Relaxed structures from a DFT study of an SnS-type monolayer of GeS; at +2% biaxial strain

They can include metastable forms, forms that only their symmetry keeps from distorting, and reference structures, such as a clean host or a free molecule. Many lattices were held, and may come from another functional.

A free-standing sheet (2 Ge and 2 S atoms), relaxed in r2SCAN+rVV10:
4
Lattice="4.6879 0 0 0 3.6056 0 0 0 17" pbc="T T F"
S 0.213 0 7.355
Ge 2.557 1.803 7.385
Ge 0.213 0 9.615
S 2.557 1.803 9.645

A free-standing sheet (2 Ge and 2 S atoms), relaxed in r2SCAN+rVV10:
4
Lattice="4.6879 0 0 0 3.6056 0 0 0 17" pbc="T T F"
Ge 2.93 1.803 7.184
S 4.528 0 7.49
S 2.185 1.803 9.468
Ge 0.585 3.605 9.775

A free-standing sheet (2 Ge and 2 S atoms), relaxed in r2SCAN+rVV10:
4
Lattice="4.6879 0 0 0 3.6056 0 0 0 17" pbc="T T F"
Ge 1.932 1.803 7.147
S 0.308 0 7.498
S 2.463 1.803 9.502
Ge 0.838 0 9.853

A free-standing sheet (2 Ge and 2 S atoms), relaxed in r2SCAN+rVV10:
4
Lattice="4.6879 0 0 0 3.6056 0 0 0 17" pbc="T T F"
Ge 2.557 2.013 7.362
S 0.213 3.396 7.402
Ge 0.213 0.21 9.638
S 2.557 1.593 9.598

A free-standing sheet (2 Ge and 2 S atoms), relaxed in r2SCAN+rVV10 while held at one point of the path of reversal:
4
Lattice="4.6879 0 0 0 3.6056 0 0 0 17" pbc="T T F"
Ge 1.929 1.803 7.124
S 0.306 0 7.48
S 2.464 1.803 9.478
Ge 0.842 0 9.835

A free-standing sheet (2 Ge and 2 S atoms), relaxed in r2SCAN:
4
Lattice="4.7839 0 0 0 3.606 0 0 0 17" pbc="T T F"
S 0.217 0 7.351
Ge 2.609 1.803 7.402
Ge 0.217 0 9.598
S 2.609 1.803 9.649

A free-standing sheet (2 Ge and 2 S atoms), relaxed in r2SCAN:
4
Lattice="4.7839 0 0 0 3.606 0 0 0 17" pbc="T T F"
Ge 3.009 1.803 7.183
S 4.602 0 7.503
S 2.21 1.803 9.455
Ge 0.617 3.605 9.776

A free-standing sheet (2 Ge and 2 S atoms), relaxed in r2SCAN:
4
Lattice="4.7839 0 0 0 3.606 0 0 0 17" pbc="T T F"
Ge 1.954 1.803 7.145
S 0.335 0 7.496
S 2.492 1.803 9.504
Ge 0.873 0 9.855

A free-standing sheet (2 Ge and 2 S atoms), relaxed in r2SCAN:
4
Lattice="4.7839 0 0 0 3.606 0 0 0 17" pbc="T T F"
Ge 2.609 2.046 7.375
S 0.217 3.363 7.413
Ge 0.217 0.243 9.625
S 2.609 1.56 9.587

A free-standing sheet (2 Ge and 2 S atoms), relaxed in r2SCAN while held at one point of the path of reversal:
4
Lattice="4.7839 0 0 0 3.606 0 0 0 17" pbc="T T F"
Ge 1.949 1.803 7.121
S 0.333 0 7.479
S 2.494 1.803 9.479
Ge 0.878 0 9.838

A free-standing sheet (2 Ge and 2 S atoms), relaxed in PBEsol:
4
Lattice="4.112 0 0 0 3.8109 0 0 0 17" pbc="T T F"
S 0.187 0 7.321
Ge 2.243 1.905 7.351
Ge 0.187 0 9.649
S 2.243 1.905 9.679

A free-standing sheet (2 Ge and 2 S atoms), relaxed in PBEsol:
4
Lattice="4.112 0 0 0 3.8109 0 0 0 17" pbc="T T F"
Ge 2.447 1.905 7.267
S 4.095 0 7.356
S 2.039 1.906 9.602
Ge 0.391 0 9.692

A free-standing sheet (2 Ge and 2 S atoms), relaxed in PBEsol:
4
Lattice="4.112 0 0 0 3.8109 0 0 0 17" pbc="T T F"
S 0.249 0 7.341
Ge 1.983 1.905 7.3
Ge 0.447 0 9.7
S 2.181 1.905 9.659

A free-standing sheet (2 Ge and 2 S atoms), relaxed in PBEsol:
4
Lattice="4.112 0 0 0 3.8109 0 0 0 17" pbc="T T F"
Ge 2.243 2.038 7.332
S 0.187 3.678 7.342
Ge 0.187 0.132 9.668
S 2.243 1.773 9.658

A free-standing sheet (2 Ge and 2 S atoms), relaxed in PBEsol while held at one point of the path of reversal:
4
Lattice="4.112 0 0 0 3.8109 0 0 0 17" pbc="T T F"
S 0.248 0.002 7.321
Ge 1.982 1.903 7.279
S 2.182 1.907 9.637
Ge 0.448 3.81 9.679

A free-standing sheet (2 Ge and 2 S atoms), relaxed in LDA:
4
Lattice="4.0439 0 0 0 3.7892 0 0 0 17" pbc="T T F"
S 0.184 0 7.33
Ge 2.206 1.895 7.348
Ge 0.184 0 9.652
S 2.206 1.895 9.67

A free-standing sheet (2 Ge and 2 S atoms), relaxed in LDA:
4
Lattice="4.0439 0 0 0 3.7892 0 0 0 17" pbc="T T F"
Ge 2.395 1.894 7.274
S 4.038 0.001 7.356
S 2.016 1.895 9.602
Ge 0.374 0 9.685

A free-standing sheet (2 Ge and 2 S atoms), relaxed in LDA:
4
Lattice="4.0439 0 0 0 3.7892 0 0 0 17" pbc="T T F"
S 0.228 0 7.345
Ge 1.988 1.895 7.313
Ge 0.401 0 9.687
S 2.161 1.895 9.655

A free-standing sheet (2 Ge and 2 S atoms), relaxed in LDA:
4
Lattice="4.0439 0 0 0 3.7892 0 0 0 17" pbc="T T F"
Ge 2.206 2.023 7.331
S 0.184 3.661 7.348
Ge 0.184 0.128 9.669
S 2.206 1.767 9.652

A free-standing sheet (2 Ge and 2 S atoms), relaxed in LDA while held at one point of the path of reversal:
4
Lattice="4.0439 0 0 0 3.7892 0 0 0 17" pbc="T T F"
Ge 2.205 2.024 7.308
S 0.184 3.661 7.328
Ge 0.184 0.128 9.65
S 2.206 1.766 9.63
